Relaxed structures from a DFT study of gaseous Mo(NtBu)Me; name: (tert-butylimido)(methyl)molybdenum

They can include metastable forms and fragments. An ion may have rearranged or come apart. Learned potentials proposed many of the starting structures.

The neutral form of Mo(NtBu)Me (5 C, 12 H, 1 Mo and 1 N atoms, quartet), relaxed in ωB97X-D3(BJ):
19
pbc="F F F"
Mo -0.605 -1.761 1.422
C 0.971 0.862 -0.286
C -0.399 0.37 -0.772
C -1.443 1.489 -0.662
C -0.306 -0.138 -2.217
N -0.849 -0.737 0.059
H 1.331 1.7 -0.905
H 1.712 0.049 -0.337
H 0.908 1.204 0.759
H -1.525 1.837 0.379
H -2.431 1.127 -0.984
H -1.158 2.345 -1.295
H -1.284 -0.514 -2.555
H 0.012 0.673 -2.892
H 0.423 -0.96 -2.29
C 0.944 -1.863 2.923
H 1.427 -2.861 2.93
H 0.528 -1.706 3.939
H 1.744 -1.116 2.781

The cation of Mo(NtBu)Me (5 C, 12 H, 1 Mo and 1 N atoms, charge +1, triplet), relaxed in ωB97X-D3(BJ):
19
pbc="F F F"
Mo -0.905 -1.948 1.349
C 1.028 0.95 -0.165
C -0.312 0.378 -0.641
C -1.443 1.406 -0.531
C -0.212 -0.213 -2.052
N -0.644 -0.725 0.262
H 1.315 1.784 -0.822
H 1.82 0.188 -0.207
H 0.951 1.332 0.864
H -1.532 1.788 0.497
H -2.406 0.971 -0.838
H -1.222 2.254 -1.195
H -1.169 -0.655 -2.366
H 0.043 0.591 -2.759
H 0.575 -0.979 -2.105
C 0.808 -1.773 2.498
H 0.678 -2.577 3.256
H 0.892 -0.807 3.019
H 1.735 -1.966 1.935

The anion of Mo(NtBu)Me (5 C, 12 H, 1 Mo and 1 N atoms, charge -1, triplet), relaxed in ωB97X-D3(BJ):
19
pbc="F F F"
Mo -0.427 -1.688 1.465
C 0.989 1.008 -0.441
C -0.381 0.417 -0.812
C -1.466 1.498 -0.689
C -0.343 -0.124 -2.25
N -0.712 -0.671 0.079
H 1.268 1.842 -1.111
H 1.761 0.225 -0.502
H 0.968 1.373 0.598
H -1.508 1.865 0.349
H -2.451 1.068 -0.932
H -1.27 2.35 -1.364
H -1.318 -0.567 -2.509
H -0.106 0.673 -2.978
H 0.417 -0.918 -2.329
C 0.974 -2.013 3.116
H 1.339 -3.062 3.055
H 0.409 -1.923 4.07
H 1.858 -1.354 3.185
